Relaxed structures from a DFT study of Ta(CH3C(CH2)(CH3)N)(N(CH3)2)3 adsorbed on Si-terminated TaSi2(10-12)

They can include metastable forms and reference structures, such as a clean host or a free molecule. Learned potentials proposed many of the starting structures, and made any amorphous part.

A slab (C10H26N4Si80Ta37), relaxed in rev-vdW-DF2 with the first 60 atoms held:
157
Lattice="14.3049 0 0 -1.4219 14.2341 0 0 0 27.5" pbc="T T F"
Si 10.787 1.638 6
Si 6.519 2.264 6.038
Si -0.297 5.197 6
Si 9.74 5.822 6.038
Si 2.923 8.755 6
Si 12.961 9.381 6.038
Si 6.144 12.314 6
Si 1.877 12.939 6.038
Si 13.721 0.529 6.488
Si 2.636 4.087 6.488
Si 5.857 7.646 6.488
Si 9.078 11.204 6.488
Ta 8.317 0.564 6.88
Si 4.068 1.101 6.86
Ta 11.538 4.123 6.88
Si 7.289 4.66 6.86
Ta 0.454 7.681 6.88
Si 10.509 8.218 6.86
Ta 3.675 11.24 6.88
Si -0.575 11.777 6.86
Ta 0.257 3.004 7.31
Ta 3.478 6.563 7.31
Ta 6.698 10.121 7.31
Ta 9.919 13.68 7.31
Ta 1.67 0.107 7.74
Ta 4.891 3.665 7.74
Ta 8.112 7.224 7.74
Ta 11.332 10.782 7.74
Si 9.069 3.049 7.759
Si 12.289 6.607 7.759
Si 1.205 10.166 7.759
Si 4.426 13.724 7.759
Si 12.182 1.921 8.132
Si 1.098 5.48 8.132
Si 4.319 9.038 8.132
Si 7.539 12.597 8.132
Si 6.761 2.045 8.581
Si 2.493 2.671 8.62
Si 9.981 5.604 8.581
Si 5.714 6.229 8.62
Si 13.202 9.162 8.581
Si 8.935 9.788 8.62
Si 2.118 12.721 8.581
Si 12.156 13.346 8.62
Si 9.695 0.936 9.069
Si 12.915 4.494 9.069
Si 1.831 8.053 9.069
Si 5.052 11.611 9.069
Si 0.042 1.508 9.442
Si 3.263 5.067 9.442
Si 6.483 8.625 9.442
Si 9.704 12.184 9.442
Ta 4.291 0.971 9.461
Ta 7.512 4.53 9.461
Ta 10.733 8.088 9.461
Ta -0.351 11.647 9.461
Ta 10.536 3.411 9.891
Ta -0.548 6.97 9.891
Ta 2.672 10.528 9.891
Ta 5.893 14.087 9.891
Ta 11.951 0.522 10.29
Si 5.044 3.467 10.311
Ta 0.876 4.07 10.293
Si 8.274 6.998 10.303
Ta 4.088 7.628 10.293
Si 11.468 10.554 10.281
Ta 7.305 11.191 10.297
Si 0.435 14.152 10.368
Si 8.176 2.326 10.674
Si 11.401 5.882 10.688
Si 0.329 9.43 10.687
Si 3.526 13.002 10.751
Si 4.909 10.184 11.145
Si 12.77 3.092 11.161
Si 5.933 6.02 11.25
Si 1.681 6.649 11.172
Si 9.144 9.565 11.233
Si 8.147 13.764 11.161
Si 12.345 13.147 11.254
Si 2.694 2.431 11.39
Si 5.611 1.379 11.739
Si 8.88 4.922 11.701
Si 12.089 8.466 11.7
Si 1.084 12.013 11.65
Ta 0.268 1.428 12.015
Ta 3.504 5.002 11.995
Ta 6.742 8.509 12.008
Ta 9.955 12.081 12.017
Si 10.407 1.935 12.206
Si 13.604 5.503 12.206
Si 5.822 12.549 12.175
Si 2.533 9.066 12.277
Ta 12.97 10.889 12.296
Ta 6.564 3.792 12.369
Ta 9.769 7.343 12.375
Ta 3.293 0.166 12.654
Ta 7.929 0.92 12.801
Ta 11.13 4.488 12.838
Ta 0.04 8.043 12.836
Si 12.194 0.293 12.916
Si 1.071 3.866 12.913
Si 4.342 7.391 12.926
Si 7.625 10.927 12.939
Ta 3.3 11.585 13.005
Si 7.382 6.211 13.239
Si 10.585 9.78 13.209
Si 4.22 2.827 13.298
Si -0.539 13.358 13.296
Si 5.067 9.775 13.517
Si 4.348 13.965 13.483
Si 12.769 2.683 13.567
Si 8.873 3.322 13.604
Si 1.708 6.247 13.579
Si 12.088 6.889 13.631
Si 0.849 10.527 13.577
Si 8.118 13.314 13.568
H 2.474 2.957 14.969
N 3.324 0.268 15.058
C 3.552 2.743 15.09
H 12.594 11.266 15.111
N -0.934 13.255 15.11
H 11.365 12.554 15.174
H 0.728 1.109 15.346
Ta 1.367 12.702 15.315
N 3.257 11.594 15.358
C 12.368 12.26 15.529
H 13.375 0.512 15.642
H 5.875 1.24 15.581
H 3.976 3.597 15.647
H 2.201 9.725 15.556
H 4.68 13.161 15.697
C 0.144 0.288 15.779
H 3.963 9.63 15.787
H 5.334 11.513 15.813
C 3.709 1.455 15.899
C 3.068 10.26 15.972
C 4.451 12.143 16.036
C 5.155 1.337 16.407
H -0.327 10.374 16.558
H 12.353 12.194 16.627
H 0.351 0.206 16.858
H 1.808 1.972 16.884
H 5.418 2.247 16.968
H 5.273 0.476 17.08
C 2.807 1.61 17.148
H 2.939 10.354 17.062
N 0.915 11.991 17.149
H 4.306 12.156 17.132
C 0.116 10.812 17.462
H 2.703 0.674 17.71
H 3.259 2.356 17.819
H 0.748 10.033 17.93
H 2.371 13.225 18.08
H -0.698 11.046 18.175
C 1.628 12.454 18.331
H 2.169 11.62 18.82
H 0.936 12.883 19.082

A slab (C10H26N4Si80Ta37), relaxed in rev-vdW-DF2 with the first 60 atoms held:
157
Lattice="14.3049 0 0 -1.4219 14.2341 0 0 0 27.5" pbc="T T F"
Si 10.787 1.638 6
Si 6.519 2.264 6.038
Si -0.297 5.197 6
Si 9.74 5.822 6.038
Si 2.923 8.755 6
Si 12.961 9.381 6.038
Si 6.144 12.314 6
Si 1.877 12.939 6.038
Si 13.721 0.529 6.488
Si 2.636 4.087 6.488
Si 5.857 7.646 6.488
Si 9.078 11.204 6.488
Ta 8.317 0.564 6.88
Si 4.068 1.101 6.86
Ta 11.538 4.123 6.88
Si 7.289 4.66 6.86
Ta 0.454 7.681 6.88
Si 10.509 8.218 6.86
Ta 3.675 11.24 6.88
Si -0.575 11.777 6.86
Ta 0.257 3.004 7.31
Ta 3.478 6.563 7.31
Ta 6.698 10.121 7.31
Ta 9.919 13.68 7.31
Ta 1.67 0.107 7.74
Ta 4.891 3.665 7.74
Ta 8.112 7.224 7.74
Ta 11.332 10.782 7.74
Si 9.069 3.049 7.759
Si 12.289 6.607 7.759
Si 1.205 10.166 7.759
Si 4.426 13.724 7.759
Si 12.182 1.921 8.132
Si 1.098 5.48 8.132
Si 4.319 9.038 8.132
Si 7.539 12.597 8.132
Si 6.761 2.045 8.581
Si 2.493 2.671 8.62
Si 9.981 5.604 8.581
Si 5.714 6.229 8.62
Si 13.202 9.162 8.581
Si 8.935 9.788 8.62
Si 2.118 12.721 8.581
Si 12.156 13.346 8.62
Si 9.695 0.936 9.069
Si 12.915 4.494 9.069
Si 1.831 8.053 9.069
Si 5.052 11.611 9.069
Si 0.042 1.508 9.442
Si 3.263 5.067 9.442
Si 6.483 8.625 9.442
Si 9.704 12.184 9.442
Ta 4.291 0.971 9.461
Ta 7.512 4.53 9.461
Ta 10.733 8.088 9.461
Ta -0.351 11.647 9.461
Ta 10.536 3.411 9.891
Ta -0.548 6.97 9.891
Ta 2.672 10.528 9.891
Ta 5.893 14.087 9.891
Ta 11.951 0.53 10.307
Si 5.054 3.441 10.304
Si 8.259 6.999 10.306
Ta 4.084 7.631 10.297
Si 11.483 10.563 10.309
Ta 7.305 11.194 10.301
Si 0.407 14.116 10.304
Ta 0.875 4.086 10.352
Si 8.183 2.323 10.695
Si 11.396 5.881 10.687
Si 0.307 9.453 10.704
Si 3.537 13.001 10.694
Si 1.695 6.636 11.145
Si 2.706 2.446 11.236
Si 12.785 3.079 11.157
Si 9.136 9.582 11.239
Si 4.916 10.197 11.164
Si 8.132 13.765 11.172
Si 5.919 6.013 11.254
Si 12.345 13.142 11.265
Si 5.654 1.35 11.698
Si 8.864 4.923 11.718
Si 12.095 8.486 11.738
Si 1.003 12.027 11.707
Ta 0.296 1.412 12.021
Ta 3.508 4.963 12.003
Ta 6.72 8.525 12.032
Ta 9.943 12.093 12.026
Si 10.377 1.903 12.208
Si 13.583 5.475 12.204
Si 2.524 9.048 12.186
Si 5.762 12.602 12.211
Ta 3.318 0.225 12.376
Ta 6.542 3.784 12.378
Ta 9.733 7.36 12.373
Ta 12.972 10.912 12.378
Ta 7.905 0.914 12.835
Ta 11.145 4.43 12.778
Ta 0.091 8.005 12.819
Ta 3.256 11.589 12.834
Si 12.211 0.322 12.939
Si 4.331 7.438 12.921
Si 7.574 10.954 12.939
Si 1.151 3.906 13.002
Si 4.161 2.659 13.191
Si 7.361 6.227 13.232
Si 10.53 9.812 13.234
Si -0.484 13.331 13.211
Si 8.879 3.313 13.626
Si 12 6.788 13.558
Si 4.937 9.825 13.575
Si 1 10.426 13.625
Si 8.127 13.336 13.578
Si 4.216 13.996 13.617
Si 12.889 2.706 13.681
Si 1.959 6.378 13.679
H -0.47 8.047 14.982
C 12.769 7.667 15.084
H 3.67 4.33 15.238
H 12.167 8.581 15.229
H 0.666 1.212 15.338
N 13.369 2.611 15.505
N 2.265 5.923 15.478
H 4.397 5.933 15.462
Ta 0.477 4.453 15.64
H 13.379 0.487 15.664
C 3.564 5.279 15.777
C 14.033 1.348 15.895
H 10.948 5.681 15.886
H 11.563 3.616 16.008
H 1.348 7.762 16.016
H 2.515 2.451 16.117
N 13.647 5.694 16.218
H 3.113 7.719 16.237
H 11.544 1.857 16.315
C 2.183 7.13 16.334
C 12.163 2.771 16.362
C 12.76 6.815 16.39
C 11.332 6.325 16.69
H 10.651 7.185 16.784
H 3.642 5.102 16.861
H -0.067 1.355 16.976
C 2.305 2.695 17.174
N 1.264 3.715 17.296
H 12.47 2.947 17.405
H 2.048 6.839 17.388
H -0.109 8.143 17.404
H 3.251 3.036 17.63
H 11.32 5.761 17.635
C 13.215 7.687 17.579
H 2.006 1.758 17.677
H 12.487 8.495 17.741
H 13.268 7.08 18.495
C 0.995 4.058 18.683
H 0.218 4.828 18.736
H 0.657 3.168 19.248
H 1.909 4.433 19.181

A slab (C10H26N4Si80Ta37), relaxed in rev-vdW-DF2 with the first 60 atoms held:
157
Lattice="14.3049 0 0 -1.4219 14.2341 0 0 0 27.5" pbc="T T F"
Si 10.787 1.638 6
Si 6.519 2.264 6.038
Si -0.297 5.197 6
Si 9.74 5.822 6.038
Si 2.923 8.755 6
Si 12.961 9.381 6.038
Si 6.144 12.314 6
Si 1.877 12.939 6.038
Si 13.721 0.529 6.488
Si 2.636 4.087 6.488
Si 5.857 7.646 6.488
Si 9.078 11.204 6.488
Ta 8.317 0.564 6.88
Si 4.068 1.101 6.86
Ta 11.538 4.123 6.88
Si 7.289 4.66 6.86
Ta 0.454 7.681 6.88
Si 10.509 8.218 6.86
Ta 3.675 11.24 6.88
Si -0.575 11.777 6.86
Ta 0.257 3.004 7.31
Ta 3.478 6.563 7.31
Ta 6.698 10.121 7.31
Ta 9.919 13.68 7.31
Ta 1.67 0.107 7.74
Ta 4.891 3.665 7.74
Ta 8.112 7.224 7.74
Ta 11.332 10.782 7.74
Si 9.069 3.049 7.759
Si 12.289 6.607 7.759
Si 1.205 10.166 7.759
Si 4.426 13.724 7.759
Si 12.182 1.921 8.132
Si 1.098 5.48 8.132
Si 4.319 9.038 8.132
Si 7.539 12.597 8.132
Si 6.761 2.045 8.581
Si 2.493 2.671 8.62
Si 9.981 5.604 8.581
Si 5.714 6.229 8.62
Si 13.202 9.162 8.581
Si 8.935 9.788 8.62
Si 2.118 12.721 8.581
Si 12.156 13.346 8.62
Si 9.695 0.936 9.069
Si 12.915 4.494 9.069
Si 1.831 8.053 9.069
Si 5.052 11.611 9.069
Si 0.042 1.508 9.442
Si 3.263 5.067 9.442
Si 6.483 8.625 9.442
Si 9.704 12.184 9.442
Ta 4.291 0.971 9.461
Ta 7.512 4.53 9.461
Ta 10.733 8.088 9.461
Ta -0.351 11.647 9.461
Ta 10.536 3.411 9.891
Ta -0.548 6.97 9.891
Ta 2.672 10.528 9.891
Ta 5.893 14.087 9.891
Ta 11.954 0.513 10.338
Si 5.046 3.446 10.309
Ta 0.865 4.076 10.288
Si 8.259 7.002 10.3
Ta 4.089 7.635 10.299
Si 11.498 10.578 10.304
Ta 7.311 11.202 10.303
Si 0.422 14.133 10.315
Si 8.172 2.336 10.69
Si 11.411 5.879 10.683
Si 0.32 9.436 10.687
Si 3.539 12.996 10.688
Si 12.771 3.081 11.144
Si 8.142 13.77 11.142
Si 2.716 2.46 11.244
Si 1.696 6.643 11.166
Si 4.914 10.202 11.174
Si 5.917 6.019 11.267
Si 9.125 9.592 11.343
Si 12.361 13.144 11.258
Si 5.645 1.372 11.721
Si 8.859 4.906 11.703
Si 1.023 12.034 11.704
Si 12.062 8.477 11.774
Ta 0.295 1.439 11.998
Ta 3.504 4.968 12.026
Ta 6.728 8.53 12.033
Ta 9.968 12.117 12.021
Si 10.386 1.921 12.225
Si 13.641 5.48 12.184
Si 2.549 9.037 12.193
Si 5.728 12.597 12.183
Ta 9.758 7.31 12.329
Ta 12.992 10.902 12.35
Ta 3.333 0.227 12.383
Ta 6.532 3.79 12.387
Ta 7.93 0.905 12.786
Ta 11.123 4.474 12.825
Ta 0.044 8.029 12.826
Ta 3.268 11.596 12.835
Si 1.146 3.837 12.926
Si 4.34 7.387 12.943
Si 7.541 11.013 12.928
Si 12.241 0.357 12.989
Si 4.128 2.664 13.249
Si 7.39 6.233 13.239
Si 10.647 9.903 13.273
Si -0.532 13.425 13.29
Si 12.878 2.794 13.549
Si 8.856 3.309 13.612
Si 1.681 6.213 13.571
Si 12.115 6.795 13.588
Si 4.886 9.752 13.578
Si 1.006 10.409 13.569
Si 4.248 13.992 13.62
Si 8.218 13.374 13.652
C 10.141 9.357 15.053
H 9.064 9.594 15.123
H 0.316 1.429 15.189
H 10.216 8.264 15.193
N -1 13.52 15.151
H 1.944 0.764 15.435
H 12.9 9.567 15.439
Ta 11.002 13.169 15.421
N 8.732 13.391 15.486
H 10.249 1.293 15.595
H -0.485 11.506 15.618
C 0.874 0.61 15.662
H 8.217 11.351 15.789
H 8.643 0.601 15.93
H 0.822 12.691 15.909
N 11.004 11.471 15.956
C -0.267 12.516 15.972
C 9.728 0.453 16.076
H 12.469 1.81 16.236
C 10.911 10.051 16.213
C 8.001 12.331 16.225
H 6.912 12.514 16.169
C 12.316 9.453 16.364
H 12.247 8.375 16.577
H 0.732 0.643 16.751
H -0.584 12.605 17.023
H 9.949 0.445 17.154
C 12.531 1.349 17.236
H 12.855 9.941 17.191
N 11.133 14.123 17.159
H 8.313 12.337 17.281
C 10.146 9.798 17.53
H 9.129 10.205 17.495
H 13.441 1.733 17.731
H 10.078 8.715 17.709
H 11.662 1.7 17.821
H 10.68 10.251 18.38
H 11.263 12.448 18.426
C 11.225 13.54 18.49
H 12.131 13.902 19.013
H 10.355 13.834 19.11

A slab (C10H26N4Si80Ta37), relaxed in rev-vdW-DF2 with the first 60 atoms held:
157
Lattice="14.3049 0 0 -1.4219 14.2341 0 0 0 27.5" pbc="T T F"
Si 10.787 1.638 6
Si 6.519 2.264 6.038
Si -0.297 5.197 6
Si 9.74 5.822 6.038
Si 2.923 8.755 6
Si 12.961 9.381 6.038
Si 6.144 12.314 6
Si 1.877 12.939 6.038
Si 13.721 0.529 6.488
Si 2.636 4.087 6.488
Si 5.857 7.646 6.488
Si 9.078 11.204 6.488
Ta 8.317 0.564 6.88
Si 4.068 1.101 6.86
Ta 11.538 4.123 6.88
Si 7.289 4.66 6.86
Ta 0.454 7.681 6.88
Si 10.509 8.218 6.86
Ta 3.675 11.24 6.88
Si -0.575 11.777 6.86
Ta 0.257 3.004 7.31
Ta 3.478 6.563 7.31
Ta 6.698 10.121 7.31
Ta 9.919 13.68 7.31
Ta 1.67 0.107 7.74
Ta 4.891 3.665 7.74
Ta 8.112 7.224 7.74
Ta 11.332 10.782 7.74
Si 9.069 3.049 7.759
Si 12.289 6.607 7.759
Si 1.205 10.166 7.759
Si 4.426 13.724 7.759
Si 12.182 1.921 8.132
Si 1.098 5.48 8.132
Si 4.319 9.038 8.132
Si 7.539 12.597 8.132
Si 6.761 2.045 8.581
Si 2.493 2.671 8.62
Si 9.981 5.604 8.581
Si 5.714 6.229 8.62
Si 13.202 9.162 8.581
Si 8.935 9.788 8.62
Si 2.118 12.721 8.581
Si 12.156 13.346 8.62
Si 9.695 0.936 9.069
Si 12.915 4.494 9.069
Si 1.831 8.053 9.069
Si 5.052 11.611 9.069
Si 0.042 1.508 9.442
Si 3.263 5.067 9.442
Si 6.483 8.625 9.442
Si 9.704 12.184 9.442
Ta 4.291 0.971 9.461
Ta 7.512 4.53 9.461
Ta 10.733 8.088 9.461
Ta -0.351 11.647 9.461
Ta 10.536 3.411 9.891
Ta -0.548 6.97 9.891
Ta 2.672 10.528 9.891
Ta 5.893 14.087 9.891
Ta 11.953 0.512 10.287
Si 5.053 3.442 10.313
Ta 0.865 4.068 10.291
Si 8.267 7.001 10.312
Ta 4.092 7.627 10.298
Si 11.495 10.561 10.315
Ta 7.313 11.183 10.291
Si 0.424 14.134 10.318
Si 8.183 2.323 10.686
Si 11.395 5.886 10.696
Si 0.334 9.446 10.697
Si 3.542 13 10.682
Si 4.921 10.185 11.14
Si 2.712 2.454 11.247
Si 12.766 3.084 11.162
Si 1.698 6.636 11.172
Si 8.137 13.743 11.161
Si 5.922 6.015 11.264
Si 9.141 9.578 11.279
Si 12.347 13.136 11.331
Si 5.645 1.372 11.731
Si 8.864 4.918 11.717
Si 12.079 8.469 11.701
Si 0.985 12.041 11.755
Ta 0.286 1.438 11.991
Ta 3.507 4.962 12.021
Ta 6.73 8.526 12.025
Ta 9.95 12.08 12.034
Si 10.39 1.938 12.201
Si 13.62 5.476 12.201
Si 2.513 9.05 12.227
Si 5.745 12.614 12.232
Ta 3.342 0.217 12.395
Ta 6.54 3.784 12.396
Ta 9.755 7.344 12.387
Ta 13.004 10.869 12.381
Ta 7.928 0.937 12.81
Ta 11.131 4.474 12.838
Ta 0.03 8.007 12.793
Ta 3.257 11.591 12.803
Si 12.181 0.314 12.904
Si 1.137 3.807 12.929
Si 4.324 7.397 12.938
Si 7.532 10.985 12.928
Si 4.139 2.655 13.244
Si 7.37 6.227 13.245
Si 10.64 9.786 13.244
Si -0.501 13.46 13.307
Si 4.934 9.802 13.526
Si 12.804 2.686 13.57
Si 8.873 3.311 13.626
Si 1.617 6.149 13.565
Si 12.082 6.869 13.611
Si 8.179 13.38 13.566
Si 4.2 13.921 13.718
Si 1.028 10.349 13.755
H 1.919 1.44 15.119
C -1.155 13.379 15.139
H 12.245 14.007 15.197
H 3.116 9.02 15.426
H 12.83 12.353 15.375
N 1.339 10.188 15.622
H 5.795 12.445 15.65
N 4.155 13.807 15.606
Ta 2.561 12.137 15.656
H 1.637 8.079 15.759
H 4.261 1.214 15.876
N 1.128 13.165 15.94
C 2.168 9.018 15.985
H 6.233 14.148 15.954
C 1.505 1.145 16.094
H -0.6 10.885 16.129
C 5.467 13.376 16.138
H 5.982 1.582 16.198
H 0.54 1.659 16.227
C -0.118 13.858 16.181
C 5.189 0.82 16.304
H -0.372 9.128 16.312
C 0.111 10.114 16.438
H 4.848 10.371 16.568
H 2.191 1.485 16.884
H 2.387 9.055 17.062
H 5.381 13.207 17.222
H 5.035 0.607 17.375
N 3.313 11.556 17.431
H 0.361 10.258 17.503
C 4.461 10.668 17.556
C -0.636 13.529 17.598
H -0.767 12.449 17.738
H 12.699 14.022 17.761
H 4.2 9.745 18.108
H 5.287 11.157 18.108
H 0.068 13.902 18.357
H 1.939 12.607 18.634
C 2.803 11.941 18.738
H 2.495 11.052 19.325
H 3.581 12.463 19.33
